Relaxed surfaces of GdAlGa (P-6m2)

Miller indices refer to the conventional cell with roughly a = 4.3 Å, c = 4.0 Å. A slab's termination, or an adsorbate's site, needn't be the most stable one. Unless it was free, the lattice is the bulk crystal's, which may come from another functional.

A (0001) slab (6 Al, 6 Ga and 6 Gd atoms), relaxed in r2SCAN with the first 6 atoms held:
18
Lattice="4.27 0 0 0 7.4002 0 0 0 25.7731" pbc="T T F"
Gd 0 -0.001 11.851
Gd 2.135 3.7 11.851
Ga 2.135 1.236 13.922
Al 0 2.465 13.922
Ga 0 4.936 13.922
Al 2.135 6.165 13.922
Gd 2.135 3.693 7.908
Gd 0 7.393 7.908
Ga 2.135 1.231 9.66
Ga 0 4.931 9.66
Al 0 2.458 9.855
Al 2.135 6.158 9.855
Gd 0 0.001 15.958
Gd 2.135 3.701 15.958
Ga 2.135 1.235 17.58
Ga 0 4.935 17.58
Al 0 2.466 17.728
Al 2.135 6.166 17.728

A (10-12) slab (8 Al, 8 Ga and 8 Gd atoms), relaxed in r2SCAN with the first 10 atoms held:
24
Lattice="4.27 0 0 0 8.4802 0 0 0 29.2726" pbc="T T F"
Ga 0 3.296 11.927
Al 2.135 4.369 12.528
Gd 2.135 1.206 13.131
Ga 2.135 6.525 13.734
Al 0 7.598 14.335
Gd 0 4.435 14.938
Ga 0 1.274 15.541
Al 2.135 2.347 16.142
Gd 2.135 7.664 16.745
Ga 2.135 4.502 17.348
Gd 0 8.304 7.986
Ga 0 4.966 8.535
Al 2.135 6.246 8.741
Gd 2.135 3.164 9.574
Ga 2.135 0.044 10.011
Al 0 1.086 10.789
Gd 0 6.454 11.336
Al 0 5.616 18.01
Gd 0 2.398 18.43
Ga 4.269 7.843 19.159
Al 2.134 0.532 19.639
Gd 2.135 5.912 20.307
Ga 2.135 2.962 20.411
Al 4.269 4.071 21.133

A (11-21) slab (12 Al, 12 Ga and 12 Gd atoms), relaxed in r2SCAN:
36
Lattice="7.4002 0 0 0 9.3184 0 0 0 26.806" pbc="T T F"
Gd 3.737 8.627 7.938
Ga 1.267 0.877 8.567
Al 6.195 1.495 8.744
Al 2.439 5.927 8.659
Ga 4.966 6.016 8.665
Gd 3.538 2.773 9.568
Gd 7.368 7.504 9.632
Al 6.202 4.252 10.114
Ga 4.974 0.022 10.567
Ga 1.254 4.739 10.553
Al 2.447 9.315 10.635
Gd 3.733 6.382 11.556
Gd 0.02 1.723 11.656
Ga 4.972 3.57 12.348
Al 2.453 3.536 12.428
Ga 1.225 8.23 12.482
Al 6.139 8.281 12.468
Gd 7.371 5.398 13.294
Gd 3.671 0.752 13.514
Al 2.439 7.187 14.339
Ga 4.925 7.239 14.326
Al 6.153 2.615 14.38
Ga 1.271 2.581 14.459
Gd 3.721 4.427 15.151
Gd 0.033 9.087 15.251
Ga 1.274 6.129 16.241
Al 6.147 6.153 16.172
Ga 4.955 1.412 16.254
Al 2.502 1.898 16.693
Gd 7.238 3.377 17.239
Gd 3.668 7.966 17.175
Ga 1.266 0.135 18.142
Al 6.14 0.225 18.148
Al 2.495 4.655 18.063
Ga 4.967 5.274 18.24
Gd 0.037 6.843 18.869

A (10-11) slab (10 Al, 10 Ga and 10 Gd atoms), relaxed in r2SCAN with the first 6 atoms held:
30
Lattice="5.9484 0 0 2.8831 7.975 0 0 0 27.375" pbc="T T F"
Al 3.156 3.505 13.227
Al 7.572 7.492 13.227
Gd 1.715 0.663 13.687
Gd 6.13 4.65 13.687
Ga 4.689 1.81 14.148
Ga 3.156 5.797 14.148
Al 4.332 1.669 7.804
Al 2.8 5.657 7.804
Gd 1.552 2.885 8.216
Gd 5.967 6.872 8.216
Ga 0.115 0.05 8.554
Ga 4.531 4.038 8.554
Al 1.669 0.644 10.433
Al 6.085 4.631 10.433
Gd 4.652 1.794 10.953
Gd 3.12 5.781 10.953
Ga 1.642 2.926 11.386
Ga 6.058 6.914 11.386
Al 6.244 2.404 15.964
Al 4.711 6.392 15.964
Gd 3.206 3.528 16.401
Gd 7.622 7.515 16.401
Ga 1.771 0.686 16.986
Ga 6.187 4.674 16.986
Al 3.414 1.317 18.8
Al 7.829 5.305 18.8
Gd 6.357 2.452 19.191
Gd 4.824 6.44 19.191
Ga 3.683 3.713 19.495
Ga 8.099 7.7 19.495

A (11-22) slab (8 Al, 8 Ga and 8 Gd atoms), relaxed in r2SCAN with the first 12 atoms held:
24
Lattice="5.9484 0 0 0 7.4002 0 0 0 25.8247" pbc="T T F"
Gd 3.065 -0.001 10.683
Ga 0.091 1.236 10.683
Al 0.091 6.165 10.683
Al 1.624 2.465 12.169
Gd 4.598 3.7 12.169
Ga 1.624 4.936 12.169
Gd 0.182 -0.001 13.656
Ga 3.156 1.236 13.656
Al 3.156 6.165 13.656
Al 4.689 2.465 15.142
Gd 1.715 3.7 15.142
Ga 4.689 4.936 15.142
Ga 2.635 1.271 7.842
Al 2.737 6.154 7.78
Gd 5.886 7.397 7.813
Ga 4.485 4.954 9.138
Al 4.443 2.464 9.163
Gd 1.525 3.708 9.194
Gd 3.255 0.007 16.631
Ga 0.295 1.254 16.687
Al 0.337 6.164 16.662
Al 2.043 2.454 18.045
Gd 4.842 3.697 18.012
Ga 2.145 4.971 17.982
